Relaxed structures from a DFT study of the etch step NF3(g) → F (on 3 Mo) + NF2 (on 1 Mo) (NF3 breaking its N-F bond) on bare Mo(110)

They can include metastable forms and reference structures, such as a clean host or a free molecule. Learned potentials proposed many of the starting structures, and made any amorphous part.

A slab (F3Mo64N), relaxed in r2SCAN+rVV10 with the first 32 atoms held:
68
Lattice="10.8912 0 0 -3.6304 10.2683 0 0 0 25" pbc="T T F"
Mo 0.908 1.284 6
Mo 3.63 1.284 6
Mo 6.353 1.284 6
Mo 9.076 1.284 6
Mo 0 3.851 6
Mo 2.723 3.851 6
Mo 5.446 3.851 6
Mo 8.168 3.851 6
Mo -0.908 6.418 6
Mo 1.815 6.418 6
Mo 4.538 6.418 6
Mo 7.261 6.418 6
Mo -1.815 8.985 6
Mo 0.908 8.985 6
Mo 3.63 8.985 6
Mo 6.353 8.985 6
Mo 0 0 8.223
Mo 2.723 0 8.223
Mo 5.446 0 8.223
Mo 8.168 0 8.223
Mo -0.908 2.567 8.223
Mo 1.815 2.567 8.223
Mo 4.538 2.567 8.223
Mo 7.261 2.567 8.223
Mo -1.815 5.134 8.223
Mo 0.908 5.134 8.223
Mo 3.63 5.134 8.223
Mo 6.353 5.134 8.223
Mo -2.723 7.701 8.223
Mo 0 7.701 8.223
Mo 2.723 7.701 8.223
Mo 5.446 7.701 8.223
Mo 6.352 1.284 10.45
Mo 4.536 6.414 10.45
Mo 6.357 8.988 10.448
Mo 0.906 1.281 10.46
Mo 3.629 1.284 10.456
Mo 9.073 1.286 10.456
Mo 5.449 3.849 10.455
Mo 0.001 3.85 10.458
Mo 2.724 3.853 10.46
Mo 8.169 3.851 10.45
Mo -0.908 6.417 10.451
Mo 1.811 6.42 10.457
Mo 7.251 6.424 10.459
Mo -1.813 8.983 10.454
Mo 0.908 8.986 10.451
Mo 3.639 8.978 10.462
Mo 0.007 0.006 12.578
Mo 5.441 0.004 12.586
Mo 8.159 0.022 12.572
Mo -0.908 2.57 12.588
Mo 1.812 2.568 12.594
Mo 4.538 2.562 12.589
Mo 7.258 2.57 12.591
Mo -1.815 5.134 12.583
Mo 0.904 5.131 12.589
Mo 3.626 5.121 12.574
Mo 6.359 5.119 12.581
Mo -2.711 7.7 12.58
Mo -0.005 7.701 12.591
Mo 2.697 7.706 12.578
Mo -0.904 10.267 12.588
Mo 5.455 7.693 12.665
N 5.282 7.762 14.941
F 4.026 7.436 15.494
F 5.529 8.976 15.581
F 6.107 6.908 15.671

A slab (F3Mo64N), relaxed in r2SCAN+rVV10 with the first 32 atoms held:
68
Lattice="10.8912 0 0 -3.6304 10.2683 0 0 0 25" pbc="T T F"
Mo 0.908 1.284 6
Mo 3.63 1.284 6
Mo 6.353 1.284 6
Mo 9.076 1.284 6
Mo 0 3.851 6
Mo 2.723 3.851 6
Mo 5.446 3.851 6
Mo 8.168 3.851 6
Mo -0.908 6.418 6
Mo 1.815 6.418 6
Mo 4.538 6.418 6
Mo 7.261 6.418 6
Mo -1.815 8.985 6
Mo 0.908 8.985 6
Mo 3.63 8.985 6
Mo 6.353 8.985 6
Mo 0 0 8.223
Mo 2.723 0 8.223
Mo 5.446 0 8.223
Mo 8.168 0 8.223
Mo -0.908 2.567 8.223
Mo 1.815 2.567 8.223
Mo 4.538 2.567 8.223
Mo 7.261 2.567 8.223
Mo -1.815 5.134 8.223
Mo 0.908 5.134 8.223
Mo 3.63 5.134 8.223
Mo 6.353 5.134 8.223
Mo -2.723 7.701 8.223
Mo 0 7.701 8.223
Mo 2.723 7.701 8.223
Mo 5.446 7.701 8.223
Mo 4.536 6.414 10.447
Mo 0.906 1.281 10.46
Mo 3.63 1.284 10.457
Mo 6.353 1.283 10.451
Mo 9.072 1.285 10.457
Mo 0.001 3.849 10.458
Mo 5.448 3.849 10.455
Mo 2.724 3.853 10.46
Mo 8.169 3.851 10.45
Mo -0.907 6.417 10.45
Mo 1.812 6.42 10.456
Mo 7.252 6.424 10.459
Mo -1.813 8.982 10.455
Mo 0.907 8.985 10.45
Mo 3.64 8.978 10.462
Mo 6.355 8.988 10.45
Mo 0.01 0.01 12.575
Mo 2.728 0.001 12.589
Mo 5.441 0.003 12.586
Mo 8.156 0.021 12.58
Mo -0.907 2.571 12.589
Mo 1.814 2.569 12.593
Mo 4.539 2.564 12.588
Mo 7.26 2.57 12.59
Mo -1.814 5.134 12.583
Mo 0.905 5.133 12.589
Mo 3.626 5.125 12.58
Mo 6.358 5.123 12.578
Mo -2.705 7.7 12.579
Mo -0.002 7.702 12.59
Mo 2.701 7.702 12.573
Mo 5.452 7.697 12.665
N 5.375 7.821 14.946
F 5.21 9.104 15.504
F 4.366 7.126 15.609
F 6.498 7.384 15.65

A slab (F3Mo64N), relaxed in r2SCAN+rVV10 with the first 32 atoms held:
68
Lattice="10.8912 0 0 -3.6304 10.2683 0 0 0 25" pbc="T T F"
Mo 0.908 1.284 6
Mo 3.63 1.284 6
Mo 6.353 1.284 6
Mo 9.076 1.284 6
Mo 0 3.851 6
Mo 2.723 3.851 6
Mo 5.446 3.851 6
Mo 8.168 3.851 6
Mo -0.908 6.418 6
Mo 1.815 6.418 6
Mo 4.538 6.418 6
Mo 7.261 6.418 6
Mo -1.815 8.985 6
Mo 0.908 8.985 6
Mo 3.63 8.985 6
Mo 6.353 8.985 6
Mo 0 0 8.223
Mo 2.723 0 8.223
Mo 5.446 0 8.223
Mo 8.168 0 8.223
Mo -0.908 2.567 8.223
Mo 1.815 2.567 8.223
Mo 4.538 2.567 8.223
Mo 7.261 2.567 8.223
Mo -1.815 5.134 8.223
Mo 0.908 5.134 8.223
Mo 3.63 5.134 8.223
Mo 6.353 5.134 8.223
Mo -2.723 7.701 8.223
Mo 0 7.701 8.223
Mo 2.723 7.701 8.223
Mo 5.446 7.701 8.223
Mo 3.633 8.988 10.449
Mo 0.906 1.284 10.457
Mo 3.629 1.283 10.451
Mo 6.35 1.286 10.456
Mo 9.074 1.281 10.46
Mo 2.725 3.848 10.456
Mo 8.169 3.85 10.456
Mo 0.001 3.852 10.458
Mo 5.446 3.851 10.451
Mo -0.911 6.42 10.457
Mo 1.813 6.414 10.45
Mo 4.529 6.424 10.459
Mo 7.261 6.416 10.45
Mo -1.816 8.985 10.451
Mo 0.917 8.978 10.462
Mo 6.355 8.982 10.456
Mo 2.719 0.001 12.586
Mo 5.435 0.021 12.573
Mo 8.177 0.007 12.579
Mo 1.816 2.565 12.59
Mo 4.536 2.571 12.591
Mo 7.261 2.57 12.588
Mo 9.981 2.568 12.59
Mo 0.901 5.126 12.576
Mo 3.637 5.121 12.58
Mo 6.354 5.134 12.583
Mo 9.074 5.132 12.587
Mo -0.024 7.706 12.578
Mo 5.458 7.701 12.578
Mo 8.165 7.701 12.591
Mo -3.626 10.267 12.59
Mo 2.731 7.696 12.664
N 2.575 7.771 14.953
F 1.341 7.417 15.518
F 2.797 8.999 15.577
F 3.433 6.949 15.679
